Relaxed surfaces of Ba2VN3 (Cmce)

Miller indices refer to the conventional cell with roughly a = 5.9 Å, b = 11.7 Å, c = 13.1 Å. A slab's termination, or an adsorbate's site, needn't be the most stable one. Unless it was free, the lattice is the bulk crystal's, which may come from another functional.

A (010) slab (16 Ba, 24 N and 8 V atoms), relaxed in r2SCAN:
48
Lattice="5.8851 0 0 0 12.9979 0 0 0 26.0858" pbc="T T F"
Ba 2.943 8.292 8.052
Ba 0 11.205 8.052
N 0 8.25 8.326
N 2.943 11.247 8.326
Ba 2.943 1.01 8.808
Ba 0 5.489 8.808
N 0 0.69 9.23
N 2.943 5.809 9.23
N 1.471 3.249 9.892
N 4.414 3.249 9.892
V 0 8.662 10.041
V 2.943 10.835 10.041
V 0 2.164 10.205
V 2.943 4.335 10.205
N 1.471 9.748 10.389
N 4.414 9.748 10.389
N 0 7.202 11.039
N 2.943 12.295 11.039
Ba 2.943 7.509 11.451
Ba 0 11.988 11.451
N 0 1.731 11.94
N 2.943 4.768 11.94
Ba 2.943 1.902 12.361
Ba 0 4.597 12.361
Ba 0 8.401 13.725
Ba 2.943 11.096 13.725
N 2.943 8.23 14.146
N 0 11.267 14.146
Ba 0 1.01 14.634
Ba 2.943 5.489 14.634
N 2.943 0.703 15.047
N 0 5.796 15.047
N 1.471 3.249 15.697
N 4.414 3.249 15.697
V 2.943 8.663 15.881
V 0 10.834 15.881
V 2.943 2.163 16.045
V 0 4.336 16.045
N 1.471 9.748 16.194
N 4.414 9.748 16.194
N 2.943 7.189 16.856
N 0 12.308 16.856
Ba 0 7.509 17.278
Ba 2.943 11.988 17.278
N 2.943 1.751 17.76
N 0 4.748 17.76
Ba 0 1.793 18.034
Ba 2.943 4.706 18.034

A (001) slab (8 Ba, 12 N and 4 V atoms), relaxed in r2SCAN:
24
Lattice="5.8851 0 0 2.9425 5.7881 0 0 0 27.3059" pbc="T T F"
N 2.943 3.865 7.997
Ba 5.885 4.284 8.231
N 2.943 0.983 9.008
Ba 5.885 0.537 9.15
V 2.943 2.777 9.323
N 4.424 3.215 10.381
N 7.346 3.215 10.381
V 5.885 2.831 11.449
Ba 2.943 0.638 11.791
N 5.885 1.093 11.884
Ba 2.943 4.14 12.646
N 5.885 3.838 12.892
N 2.943 1.95 14.413
Ba 5.885 1.648 14.66
N 2.943 4.695 15.422
Ba 5.885 5.15 15.515
V 2.943 2.957 15.857
N 1.481 2.573 16.925
N 4.404 2.573 16.925
V 5.885 3.011 17.983
Ba 2.943 5.251 18.156
N 5.885 4.805 18.298
Ba 2.943 1.504 19.075
N 5.885 1.923 19.309

A (101) slab (32 Ba, 48 N and 16 V atoms), relaxed in r2SCAN:
96
Lattice="11.5761 0 0 0 14.2682 0 0 0 25.6419" pbc="T T F"
V 2.751 5.621 8.093
V 8.825 12.755 8.093
N 1.144 5.146 8.446
Ba 6.46 5.396 8.375
N 10.432 12.28 8.446
Ba 5.116 12.53 8.375
N 3.831 4.339 8.531
Ba 10.002 4.61 8.452
N 7.745 11.473 8.531
Ba 1.574 11.744 8.452
N 8.636 7 8.774
N 2.94 14.134 8.774
N 8.367 0.007 8.931
N 3.209 7.141 8.931
Ba 1.679 2.547 9.12
Ba 9.897 9.681 9.12
N 7.731 3.074 9.169
N 3.845 10.208 9.169
N 10.444 2.189 9.628
N 1.132 9.323 9.628
V 8.745 1.727 9.706
V 2.831 8.861 9.706
Ba 5.245 1.939 9.774
Ba 6.331 9.073 9.774
V 8.533 6.796 10.514
V 3.043 13.93 10.514
Ba 0.636 6.679 10.64
Ba 10.94 13.813 10.64
N 6.791 6.346 10.808
N 4.785 13.48 10.808
N 9.666 5.508 11.046
N 1.91 12.642 11.046
Ba 4.101 5.794 11.188
Ba 7.475 12.928 11.188
N 2.627 1.297 11.353
N 8.949 8.431 11.353
N 8.389 1.388 11.501
N 3.187 8.522 11.501
N 1.953 4.125 11.788
N 9.623 11.259 11.788
Ba 7.445 3.956 12.014
Ba 4.131 11.09 12.014
N 4.699 3.215 12.146
N 6.877 10.35 12.146
Ba 10.939 3.198 12.166
Ba 0.637 10.332 12.166
V 2.972 2.806 12.341
V 8.604 9.941 12.341
V 8.761 0.983 13.301
V 2.816 8.117 13.301
Ba 5.151 0.592 13.476
N 10.487 0.574 13.496
N 1.089 7.708 13.496
Ba 6.425 7.726 13.476
Ba 9.919 6.967 13.628
Ba 1.657 14.101 13.628
N 3.835 6.798 13.854
N 7.741 13.932 13.854
N 2.601 2.402 14.141
N 8.975 9.536 14.141
N 8.415 2.492 14.289
N 3.161 9.626 14.289
Ba 1.687 5.129 14.454
Ba 9.889 12.263 14.454
N 7.698 5.416 14.596
N 3.878 12.55 14.596
N 10.573 4.577 14.834
N 1.003 11.711 14.834
Ba 5.152 4.244 15.002
Ba 6.424 11.378 15.002
V 8.831 4.128 15.128
V 2.745 11.262 15.128
Ba 11.033 1.851 15.868
V 2.957 2.062 15.936
Ba 0.543 8.985 15.868
V 8.62 9.196 15.936
N 4.656 1.6 16.014
N 6.92 8.734 16.014
N 1.943 0.716 16.473
Ba 7.467 1.242 16.522
N 9.633 7.85 16.473
Ba 4.109 8.376 16.522
N 2.579 3.782 16.711
N 8.997 10.916 16.711
N 8.728 3.923 16.868
N 2.848 11.057 16.868
N 1.957 6.585 17.111
N 9.619 13.719 17.111
N 4.644 5.777 17.196
Ba 7.362 6.314 17.19
N 6.932 12.911 17.196
Ba 4.214 13.448 17.19
Ba 10.904 5.527 17.266
Ba 0.672 12.661 17.266
V 3.037 5.302 17.549
V 8.539 12.436 17.549

A (111) slab (24 Ba, 36 N and 12 V atoms), relaxed in r2SCAN:
72
Lattice="6.4931 0 0 2.667 14.0167 0 0 0 29.5466" pbc="T T F"
V 6.407 7.683 7.95
Ba 2.057 5.029 8.131
N 5.627 9.153 8.276
N 5.409 6.252 8.401
N 4.183 3.491 8.619
Ba 4.498 11.777 8.552
Ba 5.819 1.335 8.772
N 7.927 7.611 8.786
N 7.103 12.863 8.913
V 5.186 4.654 9.4
N 6.773 3.92 9.794
Ba 7.565 10.346 9.765
N 1.967 0.043 9.965
Ba 3.913 7.961 10.124
V 6.315 13.512 10.352
Ba 2.582 2.648 10.865
N 4.284 5.226 10.93
N 3.624 10.625 10.89
N 4.65 0.804 11.093
Ba 7.005 6.496 11.442
N 6.203 11.987 11.482
N 5.945 9.102 11.88
Ba 3.007 13.243 11.917
V 5.058 10.64 11.96
Ba 5.724 2.95 12.679
V 3.786 5.604 12.689
N 2.884 7.113 12.809
N 2.718 4.201 13.273
Ba 8.203 9.801 13.406
N 1.512 1.479 13.453
N 5.275 5.688 13.67
N 4.549 11.03 13.703
Ba 6.154 13.482 13.773
V 2.475 2.676 14.312
Ba 4.83 8.337 14.479
N 4.063 2.011 14.757
N 8.574 12.278 14.789
Ba 1.315 5.952 15.067
V 3.67 11.613 15.234
Ba 6.483 0.807 15.773
N 1.595 3.259 15.843
N 7.362 8.602 15.876
Ba 4.434 4.488 16.141
N 4.633 12.81 16.093
N 3.426 10.088 16.274
N 3.26 7.176 16.738
V 2.358 8.685 16.857
Ba 6.914 11.339 16.868
Ba 3.138 1.046 17.63
V 1.086 3.65 17.587
N 6.693 5.187 17.667
N 6.434 2.302 18.064
Ba 5.633 7.793 18.104
N 7.987 13.485 18.454
N 1.86 9.063 18.617
N 2.52 3.664 18.657
Ba 3.562 11.642 18.681
V 6.323 0.777 19.195
Ba 2.231 6.328 19.422
N 1.51 0.23 19.581
Ba 5.073 3.943 19.782
N 5.864 10.37 19.753
V 7.451 9.635 20.147
N 5.534 1.426 20.634
N 4.71 6.678 20.761
Ba 6.819 12.954 20.775
N 8.455 10.798 20.928
Ba 1.646 2.512 20.995
N 7.229 8.037 21.146
N 7.01 5.136 21.271
Ba 4.088 9.261 21.416
V 6.231 6.607 21.597
